Relaxed structures: R-3m TlErS2(0001) on P4mm PbTiO3(100)

6 cells of TlErS2(0001) on 5 of PbTiO3(100), with [11-20] along [010]; the film is strained by +0.8% and −1.3% in the plane and +0.3% along its normal. The learned potential PET-MAD placed the film on the substrate, for up to three pairs of terminations. DFT then relaxed up to 6 Å on each side of the interface, with the rest of the substrate held and the rest of the film rigid, and the same atoms of each slab alone.

The interface (18 Er, 75 O, 25 Pb, 36 S, 25 Ti and 18 Tl atoms), relaxed in r2SCAN+rVV10:
197
Lattice="3.8953 0 0 0 20.6647 0 0 0 56" pbc="T T F"
O 1.945 2.581 6.985
Pb 0.01 3.959 6.996
O 1.945 6.714 6.985
Pb 0.01 8.092 6.996
O 1.945 10.847 6.985
Pb 0.01 12.225 6.996
O 1.945 14.98 6.985
Pb 0.01 16.358 6.996
O 1.945 19.113 6.985
Pb 0.01 20.491 6.996
O 1.941 0.439 8.845
Ti 1.952 2.214 8.832
O 1.941 4.572 8.845
Ti 1.952 6.347 8.832
O 1.941 8.704 8.845
Ti 1.952 10.479 8.832
O 1.941 12.838 8.845
Ti 1.952 14.613 8.832
O 1.941 16.97 8.845
Ti 1.952 18.745 8.832
O 3.893 2.579 8.864
O 3.893 6.712 8.864
O 3.893 10.844 8.864
O 3.893 14.977 8.864
O 3.893 19.11 8.864
O 1.944 2.558 10.837
O 1.944 6.691 10.837
O 1.944 10.824 10.837
O 1.944 14.957 10.837
O 1.944 19.09 10.837
Pb 0.008 4.118 10.86
Pb 0.008 8.251 10.86
Pb 0.008 12.384 10.86
Pb 0.008 16.517 10.86
Pb 0.008 20.65 10.86
O 1.948 0.443 12.771
Ti 1.948 2.231 12.771
O 0 2.542 12.771
O 1.948 4.576 12.771
Ti 1.948 6.364 12.771
O 0 6.676 12.771
O 1.948 8.709 12.771
Ti 1.948 10.496 12.771
O 0 10.808 12.771
O 1.948 12.842 12.771
Ti 1.948 14.629 12.771
O 0 14.941 12.771
O 1.948 16.975 12.771
Ti 1.948 18.762 12.771
O 0 19.074 12.771
Pb 0 0.016 14.718
O 1.948 2.542 14.718
Pb 0 4.149 14.718
O 1.948 6.676 14.718
Pb 0 8.282 14.718
O 1.948 10.808 14.718
Pb 0 12.415 14.718
O 1.948 14.941 14.718
Pb 0 16.548 14.718
O 1.948 19.074 14.718
O 1.948 0.443 16.666
Ti 1.948 2.231 16.666
O 0 2.542 16.666
O 1.948 4.576 16.666
Ti 1.948 6.364 16.666
O 0 6.676 16.666
O 1.948 8.709 16.666
Ti 1.948 10.496 16.666
O 0 10.808 16.666
O 1.948 12.842 16.666
Ti 1.948 14.629 16.666
O 0 14.941 16.666
O 1.948 16.975 16.666
Ti 1.948 18.762 16.666
O 0 19.074 16.666
Pb 0 0.016 18.613
O 1.948 2.542 18.613
Pb 0 4.149 18.613
O 1.948 6.676 18.613
Pb 0 8.282 18.613
O 1.948 10.808 18.613
Pb 0 12.415 18.613
O 1.948 14.941 18.613
Pb 0 16.548 18.613
O 1.948 19.074 18.613
Ti 1.946 2.248 20.549
Ti 1.945 6.332 20.518
Ti 1.946 10.543 20.538
O 1.949 12.838 20.545
Ti 1.949 14.605 20.528
O 0.001 14.931 20.543
O 1.948 16.986 20.549
Ti 1.948 18.75 20.517
O 1.947 0.469 20.557
O 3.895 2.529 20.553
O 1.947 4.58 20.561
O 3.895 6.694 20.552
O 1.949 8.758 20.562
O 0.002 10.807 20.564
O 0 19.08 20.554
Pb 0.001 0.056 22.548
O 1.95 6.739 22.47
Pb 3.883 8.395 22.461
O 1.953 10.77 22.546
O 1.949 14.909 22.508
O 1.947 19.076 22.481
O 1.948 2.448 22.572
Pb 0.003 16.624 22.632
Pb 3.884 4.247 22.844
Pb 0.003 12.491 22.767
O 1.953 4.712 24.343
Ti 1.912 6.523 24.284
Ti 1.951 14.701 24.327
O 1.948 16.988 24.348
Ti 1.953 18.769 24.308
Ti 1.945 2.139 24.368
O 1.958 8.695 24.447
Ti 1.95 10.443 24.365
O 1.951 12.926 24.422
O 3.894 19.007 24.435
O 1.946 0.397 24.453
O 0.014 6.68 24.452
O 0.006 10.779 24.517
O 0.002 14.953 24.496
O 0 2.52 24.596
Tl 1.97 4.422 27.276
Tl 1.964 11.45 27.255
Tl 1.963 18.476 27.316
S 1.965 6.688 29.145
S 0.016 10.201 29.093
S 1.964 13.577 29.085
S 0.015 17.143 29.052
S 0.018 3.279 29.19
S 1.964 20.515 29.22
Er 1.963 15.887 30.523
Er 0.017 5.591 30.632
Er 1.964 8.986 30.559
Er 0.016 12.458 30.607
Er 1.965 2.128 30.66
Er 0.016 19.367 30.67
S 0.016 14.782 32.013
S 0.017 0.977 32.145
S 1.965 4.41 32.134
S 0.016 7.896 32.076
S 1.964 11.285 32.078
S 1.964 18.125 32.086
Tl 0.018 3.242 34.347
Tl 1.965 6.686 34.347
Tl 0.018 10.13 34.347
Tl 1.965 13.574 34.347
Tl 0.018 17.018 34.347
Tl 1.965 20.462 34.347
S 1.962 2.099 36.616
S 0.015 5.544 36.616
S 1.962 8.988 36.616
S 0.015 12.432 36.616
S 1.962 15.876 36.616
S 0.015 19.32 36.616
Er 0.016 0.945 38.098
Er 1.963 4.389 38.098
Er 0.016 7.833 38.098
Er 1.963 11.277 38.098
Er 0.016 14.721 38.098
Er 1.963 18.165 38.098
S 0.015 3.232 39.582
S 1.963 6.676 39.582
S 0.015 10.12 39.582
S 1.963 13.565 39.582
S 0.015 17.009 39.582
S 1.963 20.453 39.582
Tl 1.965 2.094 41.841
Tl 0.018 5.538 41.841
Tl 1.965 8.982 41.841
Tl 0.018 12.426 41.841
Tl 1.965 15.87 41.841
Tl 0.018 19.314 41.841
S 0.012 0.887 44.101
S 1.96 4.408 44.08
S 0.012 7.775 44.101
S 1.96 11.297 44.08
S 0.012 14.663 44.101
S 1.96 18.185 44.08
Er 0.013 3.192 45.569
Er 0.013 10.081 45.569
Er 0.013 16.969 45.569
Er 1.96 6.671 45.654
Er 1.96 13.559 45.654
Er 1.96 20.448 45.654
S 1.96 2.085 47.094
S 1.96 8.973 47.094
S 1.96 15.861 47.094
S 0.012 5.452 47.161
S 0.012 12.34 47.161
S 0.012 19.228 47.161
Tl 1.961 4.223 49.02
Tl 1.961 11.111 49.02
Tl 1.961 18 49.02

The strained slab of R-3m TlErS2(0001) alone (18 Er, 36 S and 18 Tl atoms), relaxed in r2SCAN+rVV10:
72
Lattice="3.8953 0 0 0 20.6647 0 0 0 35.84" pbc="T T F"
Tl 1.966 4.571 7.073
Tl 1.966 11.459 7.073
Tl 1.966 18.348 7.073
S 0.018 3.342 8.919
S 0.018 10.23 8.919
S 0.018 17.119 8.919
S 1.966 6.721 8.977
S 1.966 13.61 8.977
S 1.966 20.498 8.978
Er 1.966 2.127 10.398
Er 1.966 9.016 10.398
Er 1.966 15.904 10.398
Er 0.018 5.603 10.457
Er 0.018 12.492 10.457
Er 0.018 19.38 10.457
S 0.018 1.019 11.9
S 1.966 4.4 11.92
S 0.018 7.907 11.899
S 1.966 11.288 11.92
S 0.018 14.796 11.899
S 1.966 18.176 11.92
Tl 0.019 3.257 14.171
Tl 1.966 6.701 14.171
Tl 0.019 10.145 14.171
Tl 1.966 13.589 14.171
Tl 0.019 17.033 14.171
Tl 1.966 20.477 14.171
S 1.964 2.114 16.441
S 0.016 5.559 16.441
S 1.964 9.003 16.441
S 0.016 12.447 16.441
S 1.964 15.891 16.441
S 0.016 19.335 16.441
Er 0.017 0.96 17.922
Er 1.964 4.404 17.922
Er 0.017 7.848 17.922
Er 1.964 11.292 17.922
Er 0.017 14.736 17.922
Er 1.964 18.18 17.922
S 0.016 3.247 19.407
S 1.964 6.691 19.407
S 0.016 10.135 19.407
S 1.964 13.579 19.407
S 0.016 17.024 19.407
S 1.964 20.468 19.407
Tl 1.966 2.109 21.666
Tl 0.019 5.553 21.666
Tl 1.966 8.997 21.666
Tl 0.019 12.441 21.666
Tl 1.966 15.885 21.666
Tl 0.019 19.329 21.666
S 0.013 0.902 23.926
S 1.961 4.423 23.904
S 0.013 7.79 23.926
S 1.961 11.312 23.904
S 0.013 14.678 23.926
S 1.961 18.2 23.904
Er 0.014 3.207 25.393
Er 0.014 10.095 25.393
Er 0.014 16.984 25.393
Er 1.961 6.686 25.479
Er 1.961 13.574 25.479
Er 1.961 20.463 25.479
S 1.962 2.099 26.919
S 1.962 8.988 26.919
S 1.962 15.876 26.919
S 0.013 5.466 26.985
S 0.013 12.355 26.985
S 0.013 19.243 26.985
Tl 1.962 4.238 28.845
Tl 1.962 11.126 28.845
Tl 1.962 18.015 28.845

The interface (18 Er, 75 O, 25 Pb, 36 S, 25 Ti and 18 Tl atoms), relaxed in r2SCAN+rVV10:
197
Lattice="3.8953 0 0 0 20.6647 0 0 0 56" pbc="T T F"
O 0.003 2.51 6.853
O 0.003 6.643 6.853
O 0.003 10.776 6.853
O 0.003 14.909 6.853
O 0.003 19.042 6.853
O 1.948 0.468 6.963
Ti 1.946 2.236 7.042
O 1.948 4.601 6.963
Ti 1.946 6.369 7.042
O 1.948 8.734 6.963
Ti 1.946 10.502 7.042
O 1.948 12.867 6.963
Ti 1.946 14.635 7.042
O 1.948 16.999 6.963
Ti 1.946 18.768 7.042
Pb 0 0.076 8.707
Pb 0 4.209 8.707
Pb 0 8.342 8.707
Pb 0 12.475 8.707
Pb 0 16.608 8.707
O 1.948 2.512 8.852
O 1.948 6.645 8.852
O 1.948 10.778 8.852
O 1.948 14.911 8.852
O 1.948 19.044 8.852
O 1.946 0.462 10.817
Ti 1.941 2.227 10.837
O 0.001 2.549 10.815
O 1.946 4.594 10.817
Ti 1.941 6.36 10.837
O 0.001 6.682 10.815
O 1.946 8.727 10.817
Ti 1.941 10.492 10.837
O 0.001 10.815 10.815
O 1.946 12.86 10.817
Ti 1.941 14.626 10.837
O 0.001 14.948 10.815
O 1.946 16.993 10.817
Ti 1.941 18.758 10.837
O 0.001 19.081 10.815
Pb 0 0.016 12.751
O 1.948 2.542 12.751
Pb 0 4.149 12.751
O 1.948 6.676 12.751
Pb 0 8.282 12.751
O 1.948 10.808 12.751
Pb 0 12.415 12.751
O 1.948 14.941 12.751
Pb 0 16.548 12.751
O 1.948 19.074 12.751
O 1.948 0.443 14.698
Ti 1.948 2.231 14.698
O 0 2.542 14.698
O 1.948 4.576 14.698
Ti 1.948 6.364 14.698
O 0 6.676 14.698
O 1.948 8.709 14.698
Ti 1.948 10.496 14.698
O 0 10.808 14.698
O 1.948 12.842 14.698
Ti 1.948 14.629 14.698
O 0 14.941 14.698
O 1.948 16.975 14.698
Ti 1.948 18.762 14.698
O 0 19.074 14.698
Pb 0 0.016 16.646
O 1.948 2.542 16.646
Pb 0 4.149 16.646
O 1.948 6.676 16.646
Pb 0 8.282 16.646
O 1.948 10.808 16.646
Pb 0 12.415 16.646
O 1.948 14.941 16.646
Pb 0 16.548 16.646
O 1.948 19.074 16.646
O 1.948 0.443 18.594
Ti 1.948 2.231 18.594
O 0 2.542 18.594
O 1.948 4.576 18.594
Ti 1.948 6.364 18.594
O 0 6.676 18.594
O 1.948 8.709 18.594
Ti 1.948 10.496 18.594
O 0 10.808 18.594
O 1.948 12.842 18.594
Ti 1.948 14.629 18.594
O 0 14.941 18.594
O 1.948 16.975 18.594
Ti 1.948 18.762 18.594
O 0 19.074 18.594
O 1.95 2.552 20.523
Pb 0.005 4.121 20.5
O 1.947 6.692 20.534
Pb 0.002 8.261 20.51
O 1.947 10.811 20.529
Pb 0.001 12.385 20.505
O 1.949 14.961 20.527
Pb 0.003 16.533 20.505
O 1.947 19.076 20.537
Pb 0 20.648 20.513
O 1.953 0.417 22.528
Ti 1.955 2.198 22.52
O 0.005 2.562 22.472
O 1.942 4.577 22.515
Ti 1.951 6.361 22.532
O 3.895 6.71 22.519
O 1.945 8.688 22.54
Ti 1.948 10.467 22.53
O 3.894 10.844 22.491
O 1.946 12.836 22.516
Ti 1.953 14.62 22.519
O 0.002 14.966 22.49
O 1.943 16.968 22.538
Ti 1.947 18.751 22.549
O 3.895 19.108 22.521
Pb 0.031 3.989 24.311
Pb 0.007 12.273 24.332
O 1.955 2.57 24.356
O 1.946 6.683 24.401
Pb 0.005 8.05 24.434
O 1.944 10.85 24.368
O 1.952 14.959 24.375
Pb 0.018 16.332 24.382
O 1.945 19.104 24.409
Pb 3.887 20.503 24.402
Tl 2.027 17.716 27.303
Tl 2.031 3.933 27.383
Tl 2.046 10.724 27.352
S 0.094 2.686 29.188
S 0.103 9.538 29.217
S 2.048 12.949 29.233
S 0.095 16.453 29.169
S 2.045 19.853 29.209
S 2.047 6.081 29.269
Er 2.044 15.245 30.649
Er 2.044 1.464 30.665
Er 0.099 4.948 30.738
Er 2.05 8.36 30.705
Er 0.101 11.839 30.715
Er 0.097 18.713 30.696
S 0.097 0.35 32.152
S 2.046 3.733 32.188
S 0.102 7.238 32.199
S 2.049 10.642 32.194
S 0.098 14.14 32.16
S 2.045 17.527 32.166
Tl 0.102 2.598 34.438
Tl 2.05 6.042 34.438
Tl 0.102 9.486 34.438
Tl 2.05 12.93 34.438
Tl 0.102 16.374 34.438
Tl 2.05 19.818 34.438
S 2.047 1.455 36.707
S 0.1 4.899 36.707
S 2.047 8.344 36.707
S 0.1 11.788 36.707
S 2.047 15.232 36.707
S 0.1 18.676 36.707
Er 0.101 0.3 38.189
Er 2.048 3.745 38.189
Er 0.101 7.189 38.189
Er 2.048 10.633 38.189
Er 0.101 14.077 38.189
Er 2.048 17.521 38.189
S 0.1 2.588 39.673
S 2.048 6.032 39.673
S 0.1 9.476 39.673
S 2.048 12.921 39.673
S 0.1 16.365 39.673
S 2.048 19.809 39.673
Tl 2.05 1.45 41.932
Tl 0.102 4.894 41.932
Tl 2.05 8.338 41.932
Tl 0.102 11.782 41.932
Tl 2.05 15.226 41.932
Tl 0.102 18.67 41.932
S 0.097 0.243 44.192
S 2.045 3.764 44.171
S 0.097 7.131 44.192
S 2.045 10.652 44.171
S 0.097 14.019 44.192
S 2.045 17.541 44.171
Er 0.098 2.548 45.66
Er 2.045 6.027 45.745
Er 0.098 9.436 45.66
Er 2.045 12.915 45.745
Er 0.098 16.325 45.66
Er 2.045 19.804 45.745
S 2.045 1.44 47.185
S 2.045 8.329 47.185
S 2.045 15.217 47.185
S 0.097 4.807 47.252
S 0.097 11.696 47.252
S 0.097 18.584 47.252
Tl 2.046 3.579 49.111
Tl 2.046 10.467 49.111
Tl 2.046 17.356 49.111
